Relaxed structures from a DFT study of these cases:
- a 2-atom Sn cluster on W(110)
- a single Sn adatom on W(110)
- a 3-atom Sn cluster on W(110)
- a 4-atom Sn cluster on W(110)
- a 5-atom Sn cluster on W(110)
- a 6-atom Sn cluster on W(110)

They can include metastable forms and reference structures, such as a clean host or a free molecule. Learned potentials proposed many of the starting structures, and made any amorphous part.

A slab (SnW96), relaxed in r2SCAN+rVV10 with the first 48 atoms held:
97
Lattice="10.9521 -7.7443 0 7.3014 10.3257 0 0 0 25.2" pbc="T T F"
W 7.301 -5.163 2
W 10.039 -5.163 2
W 3.651 -2.581 2
W 6.389 -2.581 2
W 9.127 -2.581 2
W 11.865 -2.581 2
W 0 0 2
W 2.738 0 2
W 5.476 0 2
W 8.214 0 2
W 10.952 0 2
W 13.69 0 2
W 1.825 2.581 2
W 4.563 2.581 2
W 7.301 2.581 2
W 10.039 2.581 2
W 12.778 2.581 2
W 15.516 2.581 2
W 3.651 5.163 2
W 6.389 5.163 2
W 9.127 5.163 2
W 11.865 5.163 2
W 5.476 7.744 2
W 8.214 7.744 2
W 9.127 -6.454 4.236
W 5.476 -3.872 4.236
W 8.214 -3.872 4.236
W 10.952 -3.872 4.236
W 1.825 -1.291 4.236
W 4.563 -1.291 4.236
W 7.301 -1.291 4.236
W 10.039 -1.291 4.236
W 12.778 -1.291 4.236
W 0.913 1.291 4.236
W 3.651 1.291 4.236
W 6.389 1.291 4.236
W 9.127 1.291 4.236
W 11.865 1.291 4.236
W 14.603 1.291 4.236
W 2.738 3.872 4.236
W 5.476 3.872 4.236
W 8.214 3.872 4.236
W 10.952 3.872 4.236
W 13.69 3.872 4.236
W 4.563 6.454 4.236
W 7.301 6.454 4.236
W 10.039 6.454 4.236
W 6.389 9.035 4.236
W 7.301 -5.163 6.481
W 10.041 -5.168 6.481
W 3.647 -2.579 6.478
W 6.383 -2.582 6.481
W 9.122 -2.589 6.466
W 11.863 -2.583 6.483
W 14.599 -2.579 6.485
W 0.004 -0.003 6.478
W 2.739 0.001 6.48
W 5.476 0.002 6.479
W 8.213 -0.002 6.483
W 10.952 0 6.481
W 13.691 0.002 6.483
W 1.828 2.582 6.479
W 4.564 2.582 6.484
W 7.305 2.579 6.485
W 10.041 2.583 6.483
W 12.783 2.588 6.466
W 15.521 2.582 6.481
W 6.388 5.162 6.483
W 9.124 5.162 6.479
W 11.863 5.168 6.481
W 5.476 7.742 6.479
W 8.213 7.743 6.48
W 9.132 -6.457 8.641
W 5.471 -3.869 8.641
W 8.213 -3.874 8.631
W 10.958 -3.887 8.638
W 13.688 -3.867 8.641
W 1.825 -1.291 8.642
W 4.555 -1.286 8.639
W 7.285 -1.29 8.638
W 15.51 -1.291 8.641
W 0.92 1.285 8.639
W 3.652 1.292 8.645
W 6.394 1.291 8.641
W 14.619 1.29 8.638
W 5.476 3.872 8.644
W 8.216 3.867 8.641
W 10.946 3.887 8.638
W 13.692 3.874 8.631
W 7.3 6.452 8.644
W 10.033 6.46 8.639
W 6.397 9.031 8.639
W 9.994 -1.355 8.651
W 12.77 -1.285 8.689
W 9.135 1.285 8.689
W 11.91 1.355 8.651
Sn 10.953 -0.001 10.842

A slab (SnW96), relaxed in RPBE with the first 48 atoms held:
97
Lattice="11.0765 -7.8323 0 7.3843 10.443 0 0 0 25.4863" pbc="T T F"
W 7.384 -5.222 2.023
W 10.153 -5.222 2.023
W 3.692 -2.61 2.023
W 6.462 -2.61 2.023
W 9.231 -2.61 2.023
W 12 -2.61 2.023
W 0 0 2.023
W 2.769 0 2.023
W 5.538 0 2.023
W 8.307 0 2.023
W 11.076 0 2.023
W 13.846 0 2.023
W 1.846 2.61 2.023
W 4.615 2.61 2.023
W 7.384 2.61 2.023
W 10.153 2.61 2.023
W 12.923 2.61 2.023
W 15.692 2.61 2.023
W 3.693 5.222 2.023
W 6.462 5.222 2.023
W 9.231 5.222 2.023
W 12 5.222 2.023
W 5.538 7.832 2.023
W 8.307 7.832 2.023
W 9.231 -6.527 4.284
W 5.538 -3.916 4.284
W 8.307 -3.916 4.284
W 11.076 -3.916 4.284
W 1.846 -1.306 4.284
W 4.615 -1.306 4.284
W 7.384 -1.306 4.284
W 10.153 -1.306 4.284
W 12.923 -1.306 4.284
W 0.923 1.306 4.284
W 3.692 1.306 4.284
W 6.462 1.306 4.284
W 9.231 1.306 4.284
W 12 1.306 4.284
W 14.769 1.306 4.284
W 2.769 3.916 4.284
W 5.538 3.916 4.284
W 8.307 3.916 4.284
W 11.076 3.916 4.284
W 13.846 3.916 4.284
W 4.615 6.527 4.284
W 7.384 6.527 4.284
W 10.153 6.527 4.284
W 6.462 9.138 4.284
W 9.226 -2.617 6.537
W 12.927 2.617 6.538
W 7.384 -5.221 6.552
W 10.155 -5.226 6.553
W 3.688 -2.608 6.551
W 6.456 -2.611 6.553
W 11.997 -2.612 6.556
W 14.764 -2.607 6.558
W 0.004 -0.002 6.551
W 2.77 0.001 6.552
W 5.539 0.003 6.552
W 8.307 -0.003 6.556
W 11.077 0 6.556
W 13.846 0.003 6.556
W 1.849 2.612 6.552
W 4.616 2.612 6.556
W 7.389 2.608 6.558
W 10.156 2.612 6.556
W 15.697 2.611 6.553
W 6.46 5.221 6.556
W 9.228 5.22 6.552
W 11.998 5.226 6.553
W 5.538 7.83 6.552
W 8.306 7.831 6.552
W 9.235 -6.53 8.732
W 5.534 -3.913 8.732
W 8.306 -3.917 8.722
W 11.081 -3.931 8.73
W 13.844 -3.91 8.732
W 10.109 -1.369 8.746
W 1.846 -1.305 8.732
W 4.608 -1.302 8.73
W 7.369 -1.306 8.73
W 15.686 -1.305 8.732
W 0.929 1.3 8.73
W 3.693 1.307 8.735
W 6.467 1.305 8.732
W 14.784 1.306 8.73
W 12.044 1.369 8.746
W 5.538 3.916 8.735
W 8.31 3.91 8.732
W 11.072 3.931 8.73
W 13.846 3.917 8.722
W 7.383 6.526 8.735
W 10.147 6.533 8.73
W 6.469 9.134 8.73
W 12.915 -1.3 8.779
W 9.238 1.3 8.779
Sn 11.077 -0.001 10.994

A slab (SnW96), relaxed in PBEsol with the first 48 atoms held:
97
Lattice="10.9275 -7.7269 0 7.285 10.3025 0 0 0 25.1433" pbc="T T F"
W 7.285 -5.151 1.995
W 10.017 -5.151 1.995
W 3.643 -2.575 1.995
W 6.375 -2.575 1.995
W 9.106 -2.575 1.995
W 11.838 -2.575 1.995
W 0 0 1.995
W 2.732 0 1.995
W 5.464 0 1.995
W 8.195 0 1.995
W 10.927 0 1.995
W 13.659 0 1.995
W 1.821 2.575 1.995
W 4.553 2.575 1.995
W 7.285 2.575 1.995
W 10.017 2.575 1.995
W 12.749 2.575 1.995
W 15.481 2.575 1.995
W 3.643 5.151 1.995
W 6.375 5.151 1.995
W 9.106 5.151 1.995
W 11.838 5.151 1.995
W 5.464 7.727 1.995
W 8.195 7.727 1.995
W 9.106 -6.439 4.227
W 5.464 -3.863 4.227
W 8.195 -3.863 4.227
W 10.927 -3.863 4.227
W 1.821 -1.288 4.227
W 4.553 -1.288 4.227
W 7.285 -1.288 4.227
W 10.017 -1.288 4.227
W 12.749 -1.288 4.227
W 0.911 1.288 4.227
W 3.643 1.288 4.227
W 6.375 1.288 4.227
W 9.106 1.288 4.227
W 11.838 1.288 4.227
W 14.57 1.288 4.227
W 2.732 3.863 4.227
W 5.464 3.863 4.227
W 8.195 3.863 4.227
W 10.927 3.863 4.227
W 13.659 3.863 4.227
W 4.553 6.439 4.227
W 7.285 6.44 4.227
W 10.017 6.44 4.227
W 6.375 9.015 4.227
W 9.101 -2.582 6.445
W 12.753 2.582 6.445
W 7.285 -5.151 6.46
W 10.019 -5.155 6.461
W 3.639 -2.573 6.458
W 6.37 -2.575 6.461
W 11.837 -2.578 6.464
W 14.565 -2.572 6.466
W 0.004 -0.002 6.458
W 2.733 0.001 6.459
W 5.464 0.003 6.459
W 8.194 -0.002 6.464
W 10.928 0 6.463
W 13.661 0.002 6.464
W 1.824 2.577 6.459
W 4.554 2.577 6.464
W 7.29 2.572 6.466
W 10.018 2.578 6.464
W 15.485 2.575 6.461
W 6.373 5.15 6.464
W 9.104 5.15 6.459
W 11.836 5.156 6.461
W 5.463 7.724 6.459
W 8.195 7.726 6.459
W 9.111 -6.442 8.614
W 5.459 -3.86 8.614
W 8.194 -3.865 8.604
W 10.933 -3.879 8.612
W 13.657 -3.857 8.614
W 9.971 -1.352 8.622
W 1.821 -1.288 8.614
W 4.546 -1.284 8.611
W 7.269 -1.288 8.613
W 15.474 -1.288 8.614
W 0.917 1.283 8.611
W 3.643 1.289 8.616
W 6.38 1.288 8.614
W 14.586 1.288 8.613
W 11.883 1.352 8.622
W 5.464 3.863 8.617
W 8.197 3.858 8.614
W 10.922 3.879 8.612
W 13.661 3.865 8.604
W 7.284 6.438 8.616
W 10.011 6.444 8.611
W 6.381 9.011 8.612
W 12.739 -1.28 8.662
W 9.116 1.281 8.662
Sn 10.928 0 10.815

A slab (Sn2W96), relaxed in r2SCAN+rVV10 with the first 48 atoms held:
98
Lattice="10.9521 -7.7443 0 7.3014 10.3257 0 0 0 25.2" pbc="T T F"
W 7.301 -5.163 2
W 10.039 -5.163 2
W 3.651 -2.581 2
W 6.389 -2.581 2
W 9.127 -2.581 2
W 11.865 -2.581 2
W 0 0 2
W 2.738 0 2
W 5.476 0 2
W 8.214 0 2
W 10.952 0 2
W 13.69 0 2
W 1.825 2.581 2
W 4.563 2.581 2
W 7.301 2.581 2
W 10.039 2.581 2
W 12.778 2.581 2
W 15.516 2.581 2
W 3.651 5.163 2
W 6.389 5.163 2
W 9.127 5.163 2
W 11.865 5.163 2
W 5.476 7.744 2
W 8.214 7.744 2
W 9.127 -6.454 4.236
W 5.476 -3.872 4.236
W 8.214 -3.872 4.236
W 10.952 -3.872 4.236
W 1.825 -1.291 4.236
W 4.563 -1.291 4.236
W 7.301 -1.291 4.236
W 10.039 -1.291 4.236
W 12.778 -1.291 4.236
W 0.913 1.291 4.236
W 3.651 1.291 4.236
W 6.389 1.291 4.236
W 9.127 1.291 4.236
W 11.865 1.291 4.236
W 14.603 1.291 4.236
W 2.738 3.872 4.236
W 5.476 3.872 4.236
W 8.214 3.872 4.236
W 10.952 3.872 4.236
W 13.69 3.872 4.236
W 4.563 6.454 4.236
W 7.301 6.454 4.236
W 10.039 6.454 4.236
W 6.389 9.035 4.236
W 7.306 -5.165 6.487
W 10.044 -5.168 6.492
W 3.646 -2.577 6.492
W 6.384 -2.58 6.487
W 9.123 -2.583 6.481
W 11.86 -2.579 6.478
W 14.6 -2.577 6.479
W 0.004 0 6.489
W 2.734 0 6.488
W 5.474 0.001 6.485
W 8.213 -0.003 6.477
W 10.948 0.002 6.477
W 13.684 0.002 6.478
W 16.418 -0.01 6.459
W 1.834 2.587 6.472
W 4.573 2.591 6.459
W 7.308 2.579 6.478
W 10.043 2.579 6.477
W 12.779 2.585 6.477
W 15.517 2.58 6.485
W 6.391 5.159 6.479
W 9.131 5.16 6.478
W 11.868 5.165 6.481
W 8.205 7.739 6.472
W 8.219 -3.874 8.643
W 10.952 -3.856 8.638
W 13.688 -3.847 8.632
W 7.289 -1.29 8.641
W 10.033 -1.282 8.639
W 12.768 -1.28 8.64
W 15.515 -1.285 8.63
W 6.407 1.284 8.637
W 9.13 1.287 8.638
W 11.862 1.294 8.638
W 14.585 1.297 8.637
W 3.693 1.358 8.647
W 5.477 3.866 8.63
W 8.223 3.862 8.64
W 10.958 3.863 8.639
W 13.703 3.872 8.64
W 7.303 6.428 8.632
W 10.039 6.438 8.638
W 12.772 6.455 8.643
W 6.346 8.968 8.647
W 9.142 -6.45 8.691
W 4.548 -1.294 8.691
W 0.969 1.358 8.683
W 9.07 8.967 8.683
Sn 2.852 0.047 10.918
Sn 18.141 2.533 10.918

A slab (Sn2W96), relaxed in RPBE with the first 48 atoms held:
98
Lattice="11.0765 -7.8323 0 7.3843 10.443 0 0 0 25.4863" pbc="T T F"
W 7.384 -5.222 2.023
W 10.153 -5.222 2.023
W 3.692 -2.61 2.023
W 6.462 -2.61 2.023
W 9.231 -2.61 2.023
W 12 -2.61 2.023
W 0 0 2.023
W 2.769 0 2.023
W 5.538 0 2.023
W 8.307 0 2.023
W 11.076 0 2.023
W 13.846 0 2.023
W 1.846 2.61 2.023
W 4.615 2.61 2.023
W 7.384 2.61 2.023
W 10.153 2.61 2.023
W 12.923 2.61 2.023
W 15.692 2.61 2.023
W 3.693 5.222 2.023
W 6.462 5.222 2.023
W 9.231 5.222 2.023
W 12 5.222 2.023
W 5.538 7.832 2.023
W 8.307 7.832 2.023
W 9.231 -6.527 4.284
W 5.538 -3.916 4.284
W 8.307 -3.916 4.284
W 11.076 -3.916 4.284
W 1.846 -1.306 4.284
W 4.615 -1.306 4.284
W 7.384 -1.306 4.284
W 10.153 -1.306 4.284
W 12.923 -1.306 4.284
W 0.923 1.306 4.284
W 3.692 1.306 4.284
W 6.462 1.306 4.284
W 9.231 1.306 4.284
W 12 1.306 4.284
W 14.769 1.306 4.284
W 2.769 3.916 4.284
W 5.538 3.916 4.284
W 8.307 3.916 4.284
W 11.076 3.916 4.284
W 13.846 3.916 4.284
W 4.615 6.527 4.284
W 7.384 6.527 4.284
W 10.153 6.527 4.284
W 6.462 9.138 4.284
W 8.305 -0.003 6.55
W 11.073 0.002 6.55
W 16.605 -0.01 6.531
W 1.855 2.616 6.545
W 4.625 2.621 6.531
W 12.924 2.614 6.55
W 8.298 7.827 6.545
W 7.39 -5.224 6.56
W 10.16 -5.227 6.565
W 3.686 -2.606 6.565
W 6.455 -2.609 6.56
W 9.227 -2.613 6.554
W 11.995 -2.609 6.551
W 14.766 -2.607 6.551
W 0.005 0 6.562
W 2.764 0 6.562
W 5.536 0.002 6.557
W 13.84 0.002 6.55
W 7.39 2.609 6.55
W 10.157 2.609 6.55
W 15.694 2.609 6.557
W 6.464 5.218 6.551
W 9.234 5.22 6.551
W 12.003 5.224 6.554
W 8.313 -3.918 8.734
W 11.079 -3.902 8.73
W 13.844 -3.894 8.724
W 7.37 -1.304 8.732
W 10.148 -1.297 8.729
W 12.914 -1.296 8.731
W 15.692 -1.299 8.72
W 6.477 1.301 8.73
W 9.233 1.302 8.73
W 11.997 1.309 8.73
W 14.753 1.31 8.73
W 3.732 1.371 8.741
W 5.538 3.91 8.72
W 8.316 3.906 8.73
W 11.082 3.907 8.729
W 13.86 3.915 8.732
W 7.386 6.505 8.724
W 10.151 6.513 8.73
W 12.917 6.529 8.734
W 6.422 9.072 8.741
W 9.247 -6.523 8.781
W 4.599 -1.309 8.781
W 0.979 1.37 8.781
W 9.175 9.073 8.781
Sn 2.906 0.038 11.075
Sn 18.324 2.573 11.075

A slab (Sn2W96), relaxed in PBEsol with the first 48 atoms held:
98
Lattice="10.9275 -7.7269 0 7.285 10.3025 0 0 0 25.1433" pbc="T T F"
W 7.285 -5.151 1.995
W 10.017 -5.151 1.995
W 3.643 -2.575 1.995
W 6.375 -2.575 1.995
W 9.106 -2.575 1.995
W 11.838 -2.575 1.995
W 0 0 1.995
W 2.732 0 1.995
W 5.464 0 1.995
W 8.195 0 1.995
W 10.927 0 1.995
W 13.659 0 1.995
W 1.821 2.575 1.995
W 4.553 2.575 1.995
W 7.285 2.575 1.995
W 10.017 2.575 1.995
W 12.749 2.575 1.995
W 15.481 2.575 1.995
W 3.643 5.151 1.995
W 6.375 5.151 1.995
W 9.106 5.151 1.995
W 11.838 5.151 1.995
W 5.464 7.727 1.995
W 8.195 7.727 1.995
W 9.106 -6.439 4.227
W 5.464 -3.863 4.227
W 8.195 -3.863 4.227
W 10.927 -3.863 4.227
W 1.821 -1.288 4.227
W 4.553 -1.288 4.227
W 7.285 -1.288 4.227
W 10.017 -1.288 4.227
W 12.749 -1.288 4.227
W 0.911 1.288 4.227
W 3.643 1.288 4.227
W 6.375 1.288 4.227
W 9.106 1.288 4.227
W 11.838 1.288 4.227
W 14.57 1.288 4.227
W 2.732 3.863 4.227
W 5.464 3.863 4.227
W 8.195 3.863 4.227
W 10.927 3.863 4.227
W 13.659 3.863 4.227
W 4.553 6.439 4.227
W 7.285 6.44 4.227
W 10.017 6.44 4.227
W 6.375 9.015 4.227
W 16.382 -0.01 6.439
W 4.563 2.586 6.439
W 7.291 -5.153 6.468
W 10.023 -5.155 6.474
W 3.637 -2.571 6.474
W 6.368 -2.574 6.468
W 9.102 -2.578 6.461
W 11.834 -2.574 6.46
W 14.567 -2.572 6.461
W 0.004 0.001 6.469
W 2.728 0 6.469
W 5.462 0.001 6.466
W 8.194 -0.003 6.457
W 10.924 0.002 6.457
W 13.654 0.003 6.459
W 1.83 2.582 6.452
W 7.29 2.573 6.459
W 10.02 2.574 6.457
W 12.75 2.579 6.457
W 15.483 2.575 6.466
W 6.377 5.148 6.46
W 9.111 5.15 6.459
W 11.842 5.153 6.461
W 8.186 7.721 6.452
W 8.201 -3.865 8.617
W 10.929 -3.848 8.614
W 13.657 -3.839 8.608
W 7.272 -1.287 8.615
W 10.012 -1.279 8.611
W 12.741 -1.277 8.613
W 15.481 -1.282 8.603
W 6.391 1.283 8.613
W 9.108 1.285 8.612
W 11.836 1.291 8.612
W 14.553 1.293 8.613
W 3.685 1.354 8.619
W 5.463 3.858 8.603
W 8.204 3.853 8.613
W 10.932 3.855 8.611
W 13.672 3.862 8.615
W 7.287 6.415 8.608
W 10.016 6.424 8.614
W 12.744 6.44 8.617
W 6.332 8.949 8.619
W 9.122 -6.435 8.664
W 4.537 -1.291 8.664
W 0.966 1.352 8.653
W 9.05 8.95 8.653
Sn 2.851 0.034 10.893
Sn 18.093 2.542 10.892

A slab (Sn3W96), relaxed in r2SCAN+rVV10 with the first 48 atoms held:
99
Lattice="10.9521 -7.7443 0 7.3014 10.3257 0 0 0 25.2" pbc="T T F"
W 7.301 -5.163 2
W 10.039 -5.163 2
W 3.651 -2.581 2
W 6.389 -2.581 2
W 9.127 -2.581 2
W 11.865 -2.581 2
W 0 0 2
W 2.738 0 2
W 5.476 0 2
W 8.214 0 2
W 10.952 0 2
W 13.69 0 2
W 1.825 2.581 2
W 4.563 2.581 2
W 7.301 2.581 2
W 10.039 2.581 2
W 12.778 2.581 2
W 15.516 2.581 2
W 3.651 5.163 2
W 6.389 5.163 2
W 9.127 5.163 2
W 11.865 5.163 2
W 5.476 7.744 2
W 8.214 7.744 2
W 9.127 -6.454 4.236
W 5.476 -3.872 4.236
W 8.214 -3.872 4.236
W 10.952 -3.872 4.236
W 1.825 -1.291 4.236
W 4.563 -1.291 4.236
W 7.301 -1.291 4.236
W 10.039 -1.291 4.236
W 12.778 -1.291 4.236
W 0.913 1.291 4.236
W 3.651 1.291 4.236
W 6.389 1.291 4.236
W 9.127 1.291 4.236
W 11.865 1.291 4.236
W 14.603 1.291 4.236
W 2.738 3.872 4.236
W 5.476 3.872 4.236
W 8.214 3.872 4.236
W 10.952 3.872 4.236
W 13.69 3.872 4.236
W 4.563 6.454 4.236
W 7.301 6.454 4.236
W 10.039 6.454 4.236
W 6.389 9.035 4.236
W 7.303 -5.16 6.476
W 10.044 -5.168 6.477
W 3.646 -2.577 6.477
W 6.382 -2.579 6.477
W 9.115 -2.598 6.455
W 11.856 -2.584 6.475
W 14.599 -2.576 6.493
W 0.005 -0.003 6.477
W 2.738 0 6.475
W 5.474 0.003 6.477
W 8.215 -0.009 6.475
W 10.953 0.001 6.489
W 13.683 0 6.495
W 1.829 2.581 6.477
W 4.565 2.584 6.478
W 7.308 2.58 6.493
W 10.042 2.575 6.495
W 12.783 2.59 6.477
W 15.524 2.588 6.459
W 6.387 5.161 6.49
W 9.127 5.163 6.487
W 11.868 5.173 6.459
W 5.476 7.744 6.487
W 8.211 7.74 6.475
W 8.219 -3.866 8.629
W 10.96 -3.893 8.633
W 9.996 -1.352 8.648
W 1.825 -1.291 8.635
W 4.554 -1.287 8.641
W 7.279 -1.291 8.633
W 0.919 1.283 8.641
W 3.646 1.284 8.634
W 6.382 1.285 8.641
W 14.637 1.355 8.646
W 2.735 3.864 8.641
W 5.474 3.869 8.642
W 11.001 3.926 8.646
W 13.707 3.895 8.633
W 16.435 3.864 8.628
W 7.294 6.444 8.639
W 10.03 6.469 8.638
W 12.767 6.458 8.628
W 6.407 9.031 8.638
W 12.728 -1.344 8.678
W 15.503 -1.294 8.695
W 9.093 1.226 8.678
W 11.911 1.356 8.72
W 8.216 3.859 8.695
Sn 13.818 0.041 10.92
Sn 10.036 2.715 10.92
Sn 10.817 -0.192 11.023

A slab (Sn3W96), relaxed in RPBE with the first 48 atoms held:
99
Lattice="11.0765 -7.8323 0 7.3843 10.443 0 0 0 25.4863" pbc="T T F"
W 7.384 -5.222 2.023
W 10.153 -5.222 2.023
W 3.692 -2.61 2.023
W 6.462 -2.61 2.023
W 9.231 -2.61 2.023
W 12 -2.61 2.023
W 0 0 2.023
W 2.769 0 2.023
W 5.538 0 2.023
W 8.307 0 2.023
W 11.076 0 2.023
W 13.846 0 2.023
W 1.846 2.61 2.023
W 4.615 2.61 2.023
W 7.384 2.61 2.023
W 10.153 2.61 2.023
W 12.923 2.61 2.023
W 15.692 2.61 2.023
W 3.693 5.222 2.023
W 6.462 5.222 2.023
W 9.231 5.222 2.023
W 12 5.222 2.023
W 5.538 7.832 2.023
W 8.307 7.832 2.023
W 9.231 -6.527 4.284
W 5.538 -3.916 4.284
W 8.307 -3.916 4.284
W 11.076 -3.916 4.284
W 1.846 -1.306 4.284
W 4.615 -1.306 4.284
W 7.384 -1.306 4.284
W 10.153 -1.306 4.284
W 12.923 -1.306 4.284
W 0.923 1.306 4.284
W 3.692 1.306 4.284
W 6.462 1.306 4.284
W 9.231 1.306 4.284
W 12 1.306 4.284
W 14.769 1.306 4.284
W 2.769 3.916 4.284
W 5.538 3.916 4.284
W 8.307 3.916 4.284
W 11.076 3.916 4.284
W 13.846 3.916 4.284
W 4.615 6.527 4.284
W 7.384 6.527 4.284
W 10.153 6.527 4.284
W 6.462 9.138 4.284
W 7.386 -5.22 6.549
W 10.158 -5.226 6.55
W 3.688 -2.607 6.55
W 6.455 -2.608 6.55
W 9.219 -2.627 6.527
W 11.99 -2.612 6.548
W 0.005 -0.003 6.55
W 2.769 0 6.548
W 5.537 0.003 6.55
W 8.309 -0.009 6.548
W 1.85 2.611 6.55
W 15.699 2.618 6.531
W 12.003 5.231 6.531
W 8.304 7.828 6.548
W 14.764 -2.605 6.566
W 11.078 0.002 6.564
W 13.836 0.002 6.569
W 4.617 2.614 6.551
W 7.392 2.608 6.566
W 10.158 2.603 6.569
W 12.928 2.619 6.552
W 6.46 5.219 6.563
W 9.231 5.221 6.559
W 5.537 7.833 6.559
W 8.312 -3.909 8.72
W 11.083 -3.934 8.725
W 10.112 -1.364 8.741
W 1.846 -1.306 8.727
W 4.607 -1.302 8.732
W 7.365 -1.305 8.725
W 0.929 1.299 8.732
W 3.687 1.298 8.726
W 6.456 1.299 8.732
W 14.801 1.369 8.742
W 2.765 3.909 8.732
W 5.536 3.913 8.733
W 13.861 3.938 8.725
W 16.62 3.908 8.719
W 11.126 3.968 8.741
W 7.377 6.517 8.73
W 10.145 6.542 8.729
W 12.913 6.53 8.719
W 6.478 9.135 8.729
W 12.875 -1.356 8.777
W 15.679 -1.309 8.782
W 9.198 1.243 8.777
W 12.045 1.37 8.822
W 8.308 3.903 8.782
Sn 14.001 0.036 11.081
Sn 10.136 2.77 11.081
Sn 10.924 -0.215 11.185

A slab (Sn3W96), relaxed in PBEsol with the first 48 atoms held:
99
Lattice="10.9275 -7.7269 0 7.285 10.3025 0 0 0 25.1433" pbc="T T F"
W 7.285 -5.151 1.995
W 10.017 -5.151 1.995
W 3.643 -2.575 1.995
W 6.375 -2.575 1.995
W 9.106 -2.575 1.995
W 11.838 -2.575 1.995
W 0 0 1.995
W 2.732 0 1.995
W 5.464 0 1.995
W 8.195 0 1.995
W 10.927 0 1.995
W 13.659 0 1.995
W 1.821 2.575 1.995
W 4.553 2.575 1.995
W 7.285 2.575 1.995
W 10.017 2.575 1.995
W 12.749 2.575 1.995
W 15.481 2.575 1.995
W 3.643 5.151 1.995
W 6.375 5.151 1.995
W 9.106 5.151 1.995
W 11.838 5.151 1.995
W 5.464 7.727 1.995
W 8.195 7.727 1.995
W 9.106 -6.439 4.227
W 5.464 -3.863 4.227
W 8.195 -3.863 4.227
W 10.927 -3.863 4.227
W 1.821 -1.288 4.227
W 4.553 -1.288 4.227
W 7.285 -1.288 4.227
W 10.017 -1.288 4.227
W 12.749 -1.288 4.227
W 0.911 1.288 4.227
W 3.643 1.288 4.227
W 6.375 1.288 4.227
W 9.106 1.288 4.227
W 11.838 1.288 4.227
W 14.57 1.288 4.227
W 2.732 3.863 4.227
W 5.464 3.863 4.227
W 8.195 3.863 4.227
W 10.927 3.863 4.227
W 13.659 3.863 4.227
W 4.553 6.439 4.227
W 7.285 6.44 4.227
W 10.017 6.44 4.227
W 6.375 9.015 4.227
W 9.094 -2.592 6.436
W 15.489 2.582 6.439
W 11.841 5.162 6.439
W 10.022 -5.156 6.457
W 7.287 -5.149 6.457
W 3.638 -2.571 6.458
W 6.368 -2.573 6.457
W 11.829 -2.578 6.455
W 14.566 -2.57 6.473
W 0.005 -0.003 6.458
W 2.732 0 6.456
W 5.461 0.003 6.458
W 8.196 -0.009 6.455
W 10.928 0.001 6.47
W 13.652 0.001 6.475
W 1.825 2.575 6.458
W 4.555 2.578 6.459
W 7.291 2.574 6.473
W 10.02 2.569 6.475
W 12.755 2.584 6.457
W 6.373 5.149 6.471
W 9.106 5.151 6.467
W 5.463 7.727 6.467
W 8.192 7.723 6.456
W 8.2 -3.857 8.603
W 10.935 -3.884 8.607
W 1.821 -1.288 8.609
W 4.544 -1.284 8.614
W 7.263 -1.288 8.607
W 9.974 -1.349 8.622
W 0.917 1.281 8.614
W 3.637 1.281 8.608
W 6.368 1.283 8.614
W 14.604 1.353 8.62
W 2.729 3.856 8.614
W 5.461 3.86 8.616
W 10.977 3.918 8.62
W 13.676 3.887 8.607
W 16.398 3.855 8.601
W 7.278 6.429 8.613
W 12.739 6.443 8.601
W 10.007 6.455 8.612
W 6.392 9.011 8.612
W 12.699 -1.341 8.652
W 15.468 -1.291 8.669
W 9.073 1.224 8.652
W 11.884 1.353 8.693
W 8.197 3.85 8.669
Sn 13.787 0.041 10.888
Sn 10.013 2.709 10.888
Sn 10.792 -0.192 10.991

A slab (Sn4W96), relaxed in r2SCAN+rVV10 with the first 48 atoms held:
100
Lattice="10.9521 -7.7443 0 7.3014 10.3257 0 0 0 25.2" pbc="T T F"
W 7.301 -5.163 2
W 10.039 -5.163 2
W 3.651 -2.581 2
W 6.389 -2.581 2
W 9.127 -2.581 2
W 11.865 -2.581 2
W 0 0 2
W 2.738 0 2
W 5.476 0 2
W 8.214 0 2
W 10.952 0 2
W 13.69 0 2
W 1.825 2.581 2
W 4.563 2.581 2
W 7.301 2.581 2
W 10.039 2.581 2
W 12.778 2.581 2
W 15.516 2.581 2
W 3.651 5.163 2
W 6.389 5.163 2
W 9.127 5.163 2
W 11.865 5.163 2
W 5.476 7.744 2
W 8.214 7.744 2
W 9.127 -6.454 4.236
W 5.476 -3.872 4.236
W 8.214 -3.872 4.236
W 10.952 -3.872 4.236
W 1.825 -1.291 4.236
W 4.563 -1.291 4.236
W 7.301 -1.291 4.236
W 10.039 -1.291 4.236
W 12.778 -1.291 4.236
W 0.913 1.291 4.236
W 3.651 1.291 4.236
W 6.389 1.291 4.236
W 9.127 1.291 4.236
W 11.865 1.291 4.236
W 14.603 1.291 4.236
W 2.738 3.872 4.236
W 5.476 3.872 4.236
W 8.214 3.872 4.236
W 10.952 3.872 4.236
W 13.69 3.872 4.236
W 4.563 6.454 4.236
W 7.301 6.454 4.236
W 10.039 6.454 4.236
W 6.389 9.035 4.236
W 10.951 -7.74 6.475
W 10.038 -5.161 6.484
W 6.383 -2.587 6.479
W 9.126 -2.574 6.496
W 11.862 -2.584 6.497
W 2.738 -0.008 6.476
W 5.481 0.001 6.496
W 8.209 -0.001 6.496
W 10.952 0.008 6.476
W 13.691 -0.004 6.475
W 16.427 0.002 6.475
W 1.828 2.584 6.498
W 4.564 2.574 6.496
W 7.308 2.587 6.479
W 10.049 2.594 6.455
W 12.783 2.579 6.476
W 15.516 2.579 6.475
W 3.652 5.161 6.484
W 6.392 5.171 6.458
W 9.126 5.166 6.475
W 11.865 5.159 6.475
W 14.599 5.154 6.458
W 8.208 7.747 6.476
W 10.942 7.731 6.455
W 11.85 -6.449 8.636
W 8.162 -3.921 8.647
W 4.527 -1.35 8.647
W 12.792 -1.296 8.636
W 15.518 -1.277 8.634
W 9.163 1.35 8.647
W 11.888 1.293 8.632
W 14.607 1.29 8.638
W 17.336 1.291 8.638
W 5.528 3.921 8.647
W 8.226 3.892 8.633
W 10.953 3.863 8.629
W 13.698 3.87 8.63
W 16.426 3.859 8.634
W 12.766 6.433 8.633
W 7.293 6.455 8.63
W 10.039 6.462 8.629
W 9.104 9.033 8.632
W 10.952 -3.863 8.696
W 7.262 -1.343 8.713
W 10.078 -1.223 8.682
W 3.612 1.223 8.682
W 6.428 1.343 8.713
W 2.738 3.863 8.697
Sn 9.123 -2.712 10.924
Sn 4.567 2.712 10.924
Sn 5.322 -0.189 11.026
Sn 8.368 0.189 11.027
